Relaxed crystal structures

AuSe2 (P-3m1), relaxed in optB86b-vdW:
{"group": "P-3m1", "cell": {"a": 3.912, "c": 4.728}, "sites": [["Au", "1a", 0, 0, 0], ["Se", "2d", "1/3", "2/3", 0.2959]]}

TlAuSe (Cmcm), relaxed in optB86b-vdW:
{"group": "Cmcm", "cell": {"a": 6.489, "b": 7.747, "c": 6.823}, "sites": [["Au", "4a", 0, 0, 0], ["Se", "4c", 0, 0.2294, 0.25], ["Tl", "4c", 0, 0.6588, 0.25]]}

TlAuSe (Pmma), relaxed in optB86b-vdW:
{"group": "Pmma", "cell": {"a": 6.252, "b": 4.551, "c": 5.835}, "sites": [["Tl", "2e", 0.25, 0, 0.2835], ["Au", "2b", 0, 0.5, 0], ["Se", "2f", 0.25, 0.5, 0.6731]]}

TlAuSe2 (P4/mbm), relaxed in optB86b-vdW:
{"group": "P4/mbm", "cell": {"a": 7.625, "c": 3.688}, "sites": [["Tl", "2a", 0, 0, 0], ["Au", "2d", 0, 0.5, 0], ["Se", "4h", 0.158, 0.658, 0.5]]}

AuSe2 (Pa-3), no spin, relaxed in optB86b-vdW:
{"group": "Pa-3", "cell": {"a": 6.488}, "sites": [["Au", "4a", 0, 0, 0], ["Se", "8c", 0.394, 0.394, 0.394]]}

AuSe2 (Pbca), no spin, relaxed in optB86b-vdW:
{"group": "Pbca", "cell": {"a": 6.056, "b": 6.492, "c": 7.23}, "sites": [["Au", "4a", 0, 0, 0], ["Se", "8c", 0.1101, 0.111, 0.4057]]}

AuSe2 (P2/c), relaxed in optB86b-vdW:
{"group": "P2/c", "cell": {"a": 8.282, "b": 4.164, "c": 13.801, "beta": 145.78}, "sites": [["Au", "2a", 0, 0, 0], ["Au", "2e", 0, 0.457, 0.25], ["Se", "4g", 0.306, 0.0405, 1.0008], ["Se", "4g", 0.2948, 0.4069, 0.244]]}

AuSe3 (P-1), relaxed in optB86b-vdW:
{"group": "P-1", "cell": {"a": 4.24, "b": 6.405, "c": 8.019, "alpha": 72.34, "beta": 90.8, "gamma": 63.35}, "sites": [["Au", "2i", 0.3717, 0.7366, 0.1879], ["Se", "2i", 0.0563, 0.2122, 0.0691], ["Se", "2i", 0.6524, 0.2635, 0.2997], ["Se", "2i", 0.7799, 0.7224, 0.4334]]}

AuSe3 (P-1), relaxed in r2SCAN+rVV10:
{"group": "P-1", "cell": {"a": 4.288, "b": 6.685, "c": 8.264, "alpha": 71.76, "beta": 90.35, "gamma": 58.78}, "sites": [["Au", "2i", 0.3787, 0.7312, 0.1876], ["Se", "2i", 0.0423, 0.2049, 0.0654], ["Se", "2i", 0.6741, 0.2657, 0.2898], ["Se", "2i", 0.7541, 0.7147, 0.433]]}

TlAuSe (Pnma), relaxed in optB86b-vdW:
{"group": "Pnma", "cell": {"a": 7.248, "b": 6.407, "c": 6.949}, "sites": [["Au", "4a", 0, 0, 0], ["Se", "4c", 0.2184, 0.25, 0.1476], ["Tl", "4c", 0.6092, 0.25, 0.9031]]}

Tl2Au4Se3 (Pmmn), relaxed in optB86b-vdW:
{"group": "Pmmn", "origin": 2, "cell": {"a": 7.796, "b": 11.985, "c": 4.889}, "sites": [["Tl", "4f", 0.9755, 0.25, 0.2973], ["Au", "4c", 0, 0, 0], ["Au", "4e", 0.25, 0.0795, 0.5631], ["Se", "4e", 0.25, 0.9201, 0.2431], ["Se", "2a", 0.25, 0.25, 0.8434]]}

AuSe3 (P2/c), no spin, relaxed in optB86b-vdW:
{"group": "P2/c", "cell": {"a": 8.239, "b": 4.301, "c": 11.349, "beta": 109.12}, "sites": [["Au", "4g", 0.183, 0.1753, 0.1298], ["Se", "4g", 0.0659, 0.2021, 0.8938], ["Se", "4g", 0.4241, 0.5523, 0.1409], ["Se", "4g", 0.2912, 0.8587, 0.8633]]}

AuSe3 (P2/c), relaxed in optB86b-vdW:
{"group": "P2/c", "cell": {"a": 8.239, "b": 4.3, "c": 11.348, "beta": 109.12}, "sites": [["Au", "4g", 0.1829, 0.1753, 0.1298], ["Se", "4g", 0.0659, 0.2021, 0.8938], ["Se", "4g", 0.4241, 0.5523, 0.1409], ["Se", "4g", 0.2912, 0.8587, 0.8633]]}
